Relaxed surfaces of HfCuPt (Cmcm)

Miller indices refer to the conventional cell with roughly a = 4.3 Å, b = 9.0 Å, c = 5.1 Å. A slab's termination, or an adsorbate's site, needn't be the most stable one. Unless it was free, the lattice is the bulk crystal's, which may come from another functional.

A (010) slab (6 Cu, 6 Hf and 6 Pt atoms), relaxed in r2SCAN with the first 6 atoms held:
18
Lattice="4.2762 0 0 0 5.117 0 0 0 27.5853" pbc="T T F"
Pt 2.138 3.838 12.004
Hf 2.138 1.279 12.984
Hf 0 3.838 13.674
Pt 0 1.279 14.653
Cu 2.138 0 15.581
Cu 2.138 2.559 15.581
Pt 0 3.838 7.629
Hf 0 1.279 8.529
Hf 2.138 3.838 9.181
Pt 2.138 1.279 10.113
Cu 0 2.561 11.075
Cu 0 5.114 11.075
Pt 0 3.838 16.499
Hf 0 1.279 17.477
Hf 2.138 3.838 18.215
Pt 2.138 1.279 19.131
Cu 0 2.629 19.818
Cu 0 5.047 19.818

A (010) slab (12 Cu, 12 Hf and 12 Pt atoms), relaxed in r2SCAN:
36
Lattice="5.117 0 0 0 8.5523 0 0 0 28.5132" pbc="T T F"
Cu 0.072 8.551 7.696
Cu 2.486 8.551 7.696
Pt 3.838 2.054 8.522
Pt 3.838 6.492 8.511
Hf 1.279 2.082 9.435
Hf 1.279 6.466 9.423
Hf 3.838 4.276 10.022
Hf 3.838 8.546 10.139
Pt 1.279 4.276 11
Pt 1.279 8.547 11.115
Cu 0 2.138 12.001
Cu 2.558 2.138 12.001
Cu 2.56 6.409 11.995
Cu 5.116 6.409 11.995
Pt 3.838 4.264 12.882
Pt 3.838 0.01 12.971
Hf 1.279 0.024 13.948
Hf 1.279 4.253 13.886
Hf 3.838 2.161 14.627
Hf 3.838 6.39 14.565
Pt 1.279 6.404 15.542
Pt 1.279 2.15 15.632
Cu 0.001 0.006 16.519
Cu 2.557 0.006 16.519
Cu 0 4.276 16.512
Cu 2.559 4.276 16.512
Pt 3.838 6.419 17.398
Pt 3.838 2.138 17.513
Hf 1.279 6.421 18.374
Hf 1.279 2.138 18.491
Hf 3.838 4.333 19.078
Hf 3.838 8.501 19.091
Pt 1.279 4.36 19.992
Pt 1.279 8.475 20.003
Cu 2.631 6.415 20.817
Cu 5.045 6.415 20.817

A (130) slab (10 Cu, 10 Hf and 10 Pt atoms), relaxed in r2SCAN:
30
Lattice="5.117 0 0 0 7.8379 0 0 0 25.7687" pbc="T T F"
Pt 1.279 4.74 7.608
Hf 1.279 2.02 7.799
Cu 2.597 7 7.99
Cu 5.079 7 7.99
Hf 3.838 4.197 8.327
Pt 3.838 1.442 8.449
Pt 1.279 0.403 9.996
Hf 1.279 5.52 10.079
Cu 0.013 2.696 10.382
Cu 2.546 2.696 10.382
Hf 3.838 7.662 10.778
Pt 3.838 4.945 10.887
Pt 1.279 3.875 12.415
Hf 1.279 1.165 12.567
Cu 0 6.16 12.884
Cu 2.559 6.16 12.884
Hf 3.838 3.317 13.201
Pt 3.838 0.607 13.354
Pt 1.279 7.375 14.881
Hf 1.279 4.658 14.991
Cu 2.571 1.786 15.387
Cu 5.104 1.786 15.387
Hf 3.838 6.8 15.69
Pt 3.838 4.079 15.772
Pt 1.279 3.04 17.32
Hf 1.279 0.285 17.441
Cu 0.038 5.32 17.778
Cu 2.52 5.32 17.778
Hf 3.838 2.462 17.97
Pt 3.838 7.58 18.16

A (001) slab (6 Cu, 6 Hf and 6 Pt atoms), relaxed in r2SCAN with the first 6 atoms held:
18
Lattice="4.2762 0 0 2.1381 4.5044 0 0 0 29.0718" pbc="T T F"
Hf 2.138 1.907 12.617
Pt 4.276 3.576 12.617
Cu 0 0 13.896
Pt 2.138 0.928 15.176
Hf 4.276 2.597 15.176
Cu 0 0 16.455
Hf 2.138 1.811 7.575
Pt 4.276 3.427 7.608
Cu 4.276 0.069 8.612
Pt 2.138 0.94 10.053
Hf 4.276 2.599 10.073
Cu 4.276 0.002 11.307
Hf 2.138 1.905 17.741
Pt 4.276 3.567 17.746
Cu 4.276 0.047 18.965
Pt 2.138 1.004 20.286
Hf 4.276 2.647 20.303
Cu 2.138 4.422 21.368

A (011) slab (10 Cu, 10 Hf and 10 Pt atoms), relaxed in r2SCAN:
30
Lattice="4.2762 0 0 0 10.3606 0 0 0 25.2068" pbc="T T F"
Pt 0 4.181 7.725
Hf 2.138 10.144 8.053
Cu 0 7.75 8.217
Cu 2.138 2.689 8.288
Hf 2.138 5.6 8.419
Pt 0 1.182 8.723
Pt 2.138 8.052 9.644
Hf 0 3.635 10.229
Cu 2.138 1.309 10.391
Cu 0 6.615 10.444
Hf 0 9.51 10.504
Pt 2.138 5.132 11.034
Pt 0 1.563 12.006
Hf 2.138 7.591 12.415
Cu 2.138 0.126 12.603
Cu 0 5.306 12.603
Hf 2.138 3.021 12.792
Pt 0 9.049 13.201
Pt 2.138 5.48 14.173
Hf 0 1.102 14.703
Cu 0 3.997 14.763
Cu 2.138 9.303 14.816
Hf 0 6.978 14.978
Pt 2.138 2.561 15.563
Pt 0 9.43 16.484
Hf 2.138 5.012 16.788
Cu 2.138 7.923 16.919
Cu 0 2.862 16.989
Hf 2.138 0.468 17.154
Pt 0 6.431 17.482
